Relaxed structures from a DFT study of Mo(cyclo[CCHCHCHCH])(CH2CHCH2)(CO)2 adsorbed on Mo(111)

They can include metastable forms and reference structures, such as a clean host or a free molecule. Learned potentials proposed many of the starting structures, and made any amorphous part.

A slab (C10H9Mo109O2), relaxed in rev-vdW-DF2 with the first 54 atoms held:
130
Lattice="13.3588 0 0 -6.6794 11.5691 0 0 0 27.5" pbc="T T F"
Mo 0 2.571 6
Mo 4.453 2.571 6
Mo 8.906 2.571 6
Mo -2.226 6.427 6
Mo 2.227 6.427 6
Mo 6.679 6.427 6
Mo -4.453 10.284 6
Mo 0 10.284 6
Mo 4.453 10.284 6
Mo 2.227 1.286 6.909
Mo 6.679 1.286 6.909
Mo 11.132 1.286 6.909
Mo 0 5.142 6.909
Mo 4.453 5.142 6.909
Mo 8.906 5.142 6.909
Mo -2.226 8.998 6.909
Mo 2.226 8.998 6.909
Mo 6.679 8.998 6.909
Mo 0 0 7.818
Mo 4.453 0 7.818
Mo 8.906 0 7.818
Mo -2.227 3.856 7.818
Mo 2.226 3.856 7.818
Mo 6.679 3.856 7.818
Mo -4.453 7.713 7.818
Mo 0 7.713 7.818
Mo 4.453 7.713 7.818
Mo 0 2.571 8.727
Mo 4.453 2.571 8.727
Mo 8.906 2.571 8.727
Mo -2.226 6.427 8.727
Mo 2.227 6.427 8.727
Mo 6.679 6.427 8.727
Mo -4.453 10.284 8.727
Mo 0 10.284 8.727
Mo 4.453 10.284 8.727
Mo 2.227 1.286 9.636
Mo 6.679 1.286 9.636
Mo 11.132 1.286 9.636
Mo 0 5.142 9.636
Mo 4.453 5.142 9.636
Mo 8.906 5.142 9.636
Mo -2.226 8.998 9.636
Mo 2.226 8.998 9.636
Mo 6.679 8.998 9.636
Mo 0 0 10.545
Mo 4.453 0 10.545
Mo 8.906 0 10.545
Mo -2.227 3.856 10.545
Mo 2.226 3.856 10.545
Mo 6.679 3.856 10.545
Mo -4.453 7.713 10.545
Mo 0 7.713 10.545
Mo 4.453 7.713 10.545
Mo -0.014 2.57 11.465
Mo 4.457 2.57 11.469
Mo 8.904 2.581 11.453
Mo -2.235 6.417 11.474
Mo 2.227 6.426 11.467
Mo 6.688 6.424 11.474
Mo -4.45 10.287 11.46
Mo -0.011 10.278 11.461
Mo 4.459 10.285 11.46
Mo 6.697 1.282 12.347
Mo 2.233 1.291 12.382
Mo 11.124 1.286 12.372
Mo 0.002 5.143 12.397
Mo 8.906 5.13 12.372
Mo 4.458 5.153 12.378
Mo -2.236 9.002 12.398
Mo 2.231 8.978 12.377
Mo 6.693 8.994 12.394
Mo 2.203 11.55 13.238
Mo -0.011 0.019 13.28
Mo 4.474 0.006 13.306
Mo 2.224 3.847 13.298
Mo 6.692 3.845 13.322
Mo 11.115 3.852 13.327
Mo -4.447 7.709 13.299
Mo -0.011 7.71 13.306
Mo 4.466 7.724 13.304
Mo -0.006 2.574 14.238
Mo 4.48 2.591 14.195
Mo 8.896 2.566 14.198
Mo -2.239 6.409 14.208
Mo 6.71 6.43 14.228
Mo -4.473 10.307 14.24
Mo 0.037 10.26 14.211
Mo 4.478 10.272 14.193
Mo 2.243 6.434 14.255
Mo 6.695 1.234 15.035
Mo 11.027 1.193 15.042
Mo 2.278 1.271 15.008
Mo 0.022 5.167 15.032
Mo 4.452 5.157 15.013
Mo -2.258 9.012 15.028
Mo 6.727 9.021 15.041
Mo 8.899 5.182 15.106
Mo 2.229 8.989 15.051
Mo 2.263 3.86 15.742
Mo -0.05 7.68 15.747
Mo 4.509 7.693 15.747
Mo 4.442 0.035 15.816
Mo 0.056 0.11 15.848
Mo 6.579 3.945 15.939
Mo -4.432 7.728 15.864
Mo -2.131 3.707 15.962
Mo 2.347 11.497 15.965
C -0.913 2.145 16.502
Mo 8.727 2.476 16.761
C 6.574 2.174 16.975
O 5.854 1.085 17.124
C 9.096 6.009 17.173
O -0.255 1.491 17.401
C -3.006 5.325 17.481
H -2.045 5.849 17.487
C 2.727 9.693 17.508
H 3.54 8.944 17.594
C 8.082 5.088 17.653
H 7.02 5.381 17.776
H 1.789 9.308 17.931
C 3.146 11.003 17.96
H 4.212 11.205 18.092
C 8.862 0.479 18.211
C 10.105 4.119 18.252
C 8.678 4.011 18.43
H 7.86 0.18 18.544
H 9.266 1.338 18.777
H 10.838 3.648 18.909
H 8.185 3.527 19.273

A slab (C10H9Mo109O2), relaxed in rev-vdW-DF2 with the first 54 atoms held:
130
Lattice="13.3588 0 0 -6.6794 11.5691 0 0 0 27.5" pbc="T T F"
Mo 0 2.571 6
Mo 4.453 2.571 6
Mo 8.906 2.571 6
Mo -2.226 6.427 6
Mo 2.227 6.427 6
Mo 6.679 6.427 6
Mo -4.453 10.284 6
Mo 0 10.284 6
Mo 4.453 10.284 6
Mo 2.227 1.286 6.909
Mo 6.679 1.286 6.909
Mo 11.132 1.286 6.909
Mo 0 5.142 6.909
Mo 4.453 5.142 6.909
Mo 8.906 5.142 6.909
Mo -2.226 8.998 6.909
Mo 2.226 8.998 6.909
Mo 6.679 8.998 6.909
Mo 0 0 7.818
Mo 4.453 0 7.818
Mo 8.906 0 7.818
Mo -2.227 3.856 7.818
Mo 2.226 3.856 7.818
Mo 6.679 3.856 7.818
Mo -4.453 7.713 7.818
Mo 0 7.713 7.818
Mo 4.453 7.713 7.818
Mo 0 2.571 8.727
Mo 4.453 2.571 8.727
Mo 8.906 2.571 8.727
Mo -2.226 6.427 8.727
Mo 2.227 6.427 8.727
Mo 6.679 6.427 8.727
Mo -4.453 10.284 8.727
Mo 0 10.284 8.727
Mo 4.453 10.284 8.727
Mo 2.227 1.286 9.636
Mo 6.679 1.286 9.636
Mo 11.132 1.286 9.636
Mo 0 5.142 9.636
Mo 4.453 5.142 9.636
Mo 8.906 5.142 9.636
Mo -2.226 8.998 9.636
Mo 2.226 8.998 9.636
Mo 6.679 8.998 9.636
Mo 0 0 10.545
Mo 4.453 0 10.545
Mo 8.906 0 10.545
Mo -2.227 3.856 10.545
Mo 2.226 3.856 10.545
Mo 6.679 3.856 10.545
Mo -4.453 7.713 10.545
Mo 0 7.713 10.545
Mo 4.453 7.713 10.545
Mo -0.01 2.562 11.483
Mo 4.463 2.57 11.455
Mo 8.907 2.572 11.471
Mo -2.233 6.421 11.467
Mo 2.228 6.432 11.45
Mo 6.683 6.425 11.471
Mo -4.454 10.287 11.464
Mo 0.001 10.291 11.454
Mo 4.451 10.29 11.468
Mo 0.003 5.119 12.35
Mo 2.219 1.3 12.407
Mo 6.685 1.292 12.381
Mo 11.121 1.304 12.39
Mo 4.456 5.139 12.386
Mo 8.906 5.133 12.38
Mo -2.222 8.995 12.383
Mo 2.221 8.996 12.388
Mo 6.69 8.994 12.395
Mo 2.222 3.87 13.226
Mo 0.005 7.703 13.243
Mo 4.46 0.003 13.284
Mo 13.339 0.014 13.301
Mo -2.225 3.866 13.278
Mo 6.707 3.877 13.318
Mo -4.447 7.71 13.302
Mo 4.45 7.715 13.304
Mo 2.23 11.568 13.307
Mo 4.46 2.595 14.233
Mo 8.927 2.588 14.244
Mo -2.223 6.399 14.193
Mo 2.233 6.42 14.216
Mo 6.681 6.432 14.248
Mo -4.447 10.292 14.243
Mo 0.016 10.266 14.232
Mo 4.47 10.274 14.22
Mo -0.003 2.57 14.358
Mo 2.282 1.295 15.025
Mo 6.685 1.29 15.002
Mo 4.441 5.138 15.03
Mo 0.066 5.2 15.038
Mo -2.199 8.993 14.998
Mo 2.2 8.982 15.027
Mo 6.7 9.004 15.024
Mo 11.036 1.304 15.079
Mo 8.921 5.222 15.162
Mo 4.431 7.713 15.742
Mo -2.209 11.558 15.737
Mo 6.614 3.802 15.763
Mo -4.438 7.739 15.784
Mo -6.641 11.524 15.755
Mo 2.146 11.53 15.765
Mo 2.33 3.8 15.881
Mo -0.055 7.787 15.866
Mo -2.192 3.931 15.984
C -0.873 2.231 16.438
O 12.126 1.046 17.036
C -0.454 5.8 17.019
C 9.523 4.575 17.425
C 9.139 6.022 17.363
Mo -0.196 3.862 17.599
H 8.669 3.889 17.571
H -3.378 6.66 17.709
O -0.536 6.902 17.679
H 8.219 6.248 17.931
C 2.021 3.496 17.98
C 10.716 4.085 18.213
H 1.326 1.389 18.375
H 2.026 5.71 18.457
C 1.301 2.44 18.663
H 10.505 3.127 18.702
C 1.669 4.709 18.701
H -2.288 4.848 18.92
C 0.492 2.992 19.687
C 0.712 4.409 19.707
H -0.188 2.444 20.338
H 0.243 5.121 20.383

A slab (C10H9Mo109O2), relaxed in rev-vdW-DF2 with the first 54 atoms held:
130
Lattice="13.3588 0 0 -6.6794 11.5691 0 0 0 27.5" pbc="T T F"
Mo 0 2.571 6
Mo 4.453 2.571 6
Mo 8.906 2.571 6
Mo -2.226 6.427 6
Mo 2.227 6.427 6
Mo 6.679 6.427 6
Mo -4.453 10.284 6
Mo 0 10.284 6
Mo 4.453 10.284 6
Mo 2.227 1.286 6.909
Mo 6.679 1.286 6.909
Mo 11.132 1.286 6.909
Mo 0 5.142 6.909
Mo 4.453 5.142 6.909
Mo 8.906 5.142 6.909
Mo -2.226 8.998 6.909
Mo 2.226 8.998 6.909
Mo 6.679 8.998 6.909
Mo 0 0 7.818
Mo 4.453 0 7.818
Mo 8.906 0 7.818
Mo -2.227 3.856 7.818
Mo 2.226 3.856 7.818
Mo 6.679 3.856 7.818
Mo -4.453 7.713 7.818
Mo 0 7.713 7.818
Mo 4.453 7.713 7.818
Mo 0 2.571 8.727
Mo 4.453 2.571 8.727
Mo 8.906 2.571 8.727
Mo -2.226 6.427 8.727
Mo 2.227 6.427 8.727
Mo 6.679 6.427 8.727
Mo -4.453 10.284 8.727
Mo 0 10.284 8.727
Mo 4.453 10.284 8.727
Mo 2.227 1.286 9.636
Mo 6.679 1.286 9.636
Mo 11.132 1.286 9.636
Mo 0 5.142 9.636
Mo 4.453 5.142 9.636
Mo 8.906 5.142 9.636
Mo -2.226 8.998 9.636
Mo 2.226 8.998 9.636
Mo 6.679 8.998 9.636
Mo 0 0 10.545
Mo 4.453 0 10.545
Mo 8.906 0 10.545
Mo -2.227 3.856 10.545
Mo 2.226 3.856 10.545
Mo 6.679 3.856 10.545
Mo -4.453 7.713 10.545
Mo 0 7.713 10.545
Mo 4.453 7.713 10.545
Mo -0.005 2.558 11.473
Mo 4.454 2.571 11.463
Mo 8.902 2.565 11.466
Mo -2.227 6.427 11.465
Mo 2.226 6.429 11.457
Mo 6.685 6.44 11.457
Mo -4.446 10.286 11.474
Mo -0.003 10.285 11.463
Mo 4.442 10.286 11.476
Mo 6.684 1.295 12.325
Mo 2.227 1.276 12.405
Mo 11.123 1.271 12.412
Mo -0.003 5.115 12.378
Mo 8.911 5.148 12.393
Mo 4.459 5.153 12.376
Mo -2.211 8.992 12.369
Mo 2.221 9.003 12.367
Mo 6.679 9.002 12.396
Mo 2.234 3.846 13.289
Mo 11.124 3.833 13.302
Mo 6.682 3.895 13.273
Mo -4.422 7.736 13.307
Mo 0.017 7.708 13.261
Mo 4.425 7.736 13.276
Mo 2.195 11.542 13.331
Mo -2.203 11.562 13.328
Mo 6.667 11.557 13.311
Mo 8.929 2.548 14.245
Mo 4.415 2.571 14.214
Mo -2.21 6.401 14.224
Mo 2.223 6.417 14.198
Mo 6.699 6.456 14.234
Mo -4.429 10.312 14.231
Mo 0.016 10.273 14.173
Mo 0 2.555 14.291
Mo 4.405 10.283 14.253
Mo 6.695 1.447 14.947
Mo 0.011 5.076 15.002
Mo 4.45 5.177 15
Mo 8.907 5.161 15.02
Mo 6.7 8.976 15.018
Mo 11.08 1.237 15.065
Mo 2.244 1.262 15.052
Mo -2.146 8.976 15.067
Mo 2.209 8.967 15.191
Mo 2.247 3.845 15.739
Mo 11.113 3.839 15.744
Mo 6.67 3.943 15.74
Mo 6.674 11.565 15.741
Mo 0.002 7.52 15.82
Mo 4.504 7.71 15.823
Mo -4.436 7.779 15.813
Mo 4.58 0.022 15.948
Mo 2.16 11.453 16.018
C 6.576 0.459 16.72
C -2.275 9.798 17.053
O -3.184 8.876 17.209
Mo -0.122 9.861 17.243
C 2.746 8.19 17.437
C 2.05 9.494 17.49
H 2.206 7.247 17.562
O 7.405 0.261 17.718
C 4.085 8.358 17.998
C 3.054 10.426 18.015
H 0.137 6.832 18.055
H -1.563 7.489 18.142
C -0.495 7.748 18.14
C 4.252 9.726 18.289
H 4.7 7.552 18.416
H 2.852 11.408 18.456
H 5.15 10.166 18.724
C -0.039 8.671 19.162
H -1.905 9.739 19.494
C -0.817 9.776 19.525
H 0.968 8.559 19.568
H -0.379 10.538 20.173

A slab (C10H9Mo109O2), relaxed in rev-vdW-DF2 with the first 54 atoms held:
130
Lattice="13.3588 0 0 -6.6794 11.5691 0 0 0 27.5" pbc="T T F"
Mo 0 2.571 6
Mo 4.453 2.571 6
Mo 8.906 2.571 6
Mo -2.226 6.427 6
Mo 2.227 6.427 6
Mo 6.679 6.427 6
Mo -4.453 10.284 6
Mo 0 10.284 6
Mo 4.453 10.284 6
Mo 2.227 1.286 6.909
Mo 6.679 1.286 6.909
Mo 11.132 1.286 6.909
Mo 0 5.142 6.909
Mo 4.453 5.142 6.909
Mo 8.906 5.142 6.909
Mo -2.226 8.998 6.909
Mo 2.226 8.998 6.909
Mo 6.679 8.998 6.909
Mo 0 0 7.818
Mo 4.453 0 7.818
Mo 8.906 0 7.818
Mo -2.227 3.856 7.818
Mo 2.226 3.856 7.818
Mo 6.679 3.856 7.818
Mo -4.453 7.713 7.818
Mo 0 7.713 7.818
Mo 4.453 7.713 7.818
Mo 0 2.571 8.727
Mo 4.453 2.571 8.727
Mo 8.906 2.571 8.727
Mo -2.226 6.427 8.727
Mo 2.227 6.427 8.727
Mo 6.679 6.427 8.727
Mo -4.453 10.284 8.727
Mo 0 10.284 8.727
Mo 4.453 10.284 8.727
Mo 2.227 1.286 9.636
Mo 6.679 1.286 9.636
Mo 11.132 1.286 9.636
Mo 0 5.142 9.636
Mo 4.453 5.142 9.636
Mo 8.906 5.142 9.636
Mo -2.226 8.998 9.636
Mo 2.226 8.998 9.636
Mo 6.679 8.998 9.636
Mo 0 0 10.545
Mo 4.453 0 10.545
Mo 8.906 0 10.545
Mo -2.227 3.856 10.545
Mo 2.226 3.856 10.545
Mo 6.679 3.856 10.545
Mo -4.453 7.713 10.545
Mo 0 7.713 10.545
Mo 4.453 7.713 10.545
Mo 0.006 2.569 11.454
Mo 4.46 2.576 11.472
Mo 8.905 2.578 11.459
Mo -2.232 6.427 11.465
Mo 2.227 6.43 11.462
Mo 6.676 6.422 11.475
Mo -4.457 10.281 11.47
Mo -0.003 10.286 11.463
Mo 4.46 10.277 11.459
Mo 2.234 1.292 12.405
Mo 6.678 1.293 12.399
Mo 11.141 1.283 12.379
Mo 0 5.144 12.399
Mo 4.464 5.147 12.377
Mo 8.904 5.138 12.381
Mo -2.233 9.004 12.402
Mo 2.223 9.002 12.379
Mo 6.676 8.983 12.404
Mo 0.013 0 13.284
Mo 4.451 0.003 13.296
Mo -2.198 3.849 13.274
Mo 2.241 3.869 13.263
Mo 6.668 3.885 13.301
Mo -0.009 7.722 13.289
Mo 4.452 7.689 13.276
Mo 8.889 7.687 13.31
Mo 2.228 11.565 13.277
Mo 8.911 2.534 14.228
Mo 0.036 2.585 14.238
Mo 4.457 2.603 14.246
Mo 2.237 6.424 14.214
Mo 4.446 10.291 14.24
Mo -2.24 6.47 14.258
Mo -4.436 10.259 14.273
Mo 0.013 10.295 14.276
Mo 6.668 6.424 14.364
Mo 2.235 1.297 15.024
Mo 6.685 1.289 15.018
Mo 11.152 1.283 14.995
Mo 9.036 5.052 15.015
Mo -0.004 5.166 15.014
Mo -2.248 9.01 15.037
Mo 2.223 9.003 15.002
Mo 6.661 9.04 15.032
Mo 4.394 5.153 15.145
Mo 0.001 0.004 15.733
Mo 8.918 0.006 15.736
Mo -2.191 3.809 15.743
Mo -0.017 7.748 15.728
Mo -2.225 11.553 15.739
Mo 6.785 3.83 15.848
Mo 4.388 7.847 15.832
Mo 8.813 7.786 15.846
Mo 2.24 3.904 15.913
C 7.667 5.881 16.385
C 3.725 4.79 17.432
Mo 5.801 5.87 17.423
O 7.915 6.674 17.461
H 2.158 6.423 17.581
H 4.321 2.626 17.713
C 2.416 5.374 17.714
C 3.541 3.381 17.772
H 4.845 8.944 17.845
C 6.361 4.116 18.138
C 4.652 7.886 18.135
C 2.208 3.135 18.191
C 1.504 4.376 18.154
H 3.588 7.693 18.339
H 0.467 4.535 18.442
H 1.8 2.176 18.502
O 6.617 3.147 18.77
C 5.579 7.379 19.117
H 6.534 7.905 19.222
C 5.419 6.156 19.766
H 4.436 5.695 19.872
H 6.198 5.802 20.441
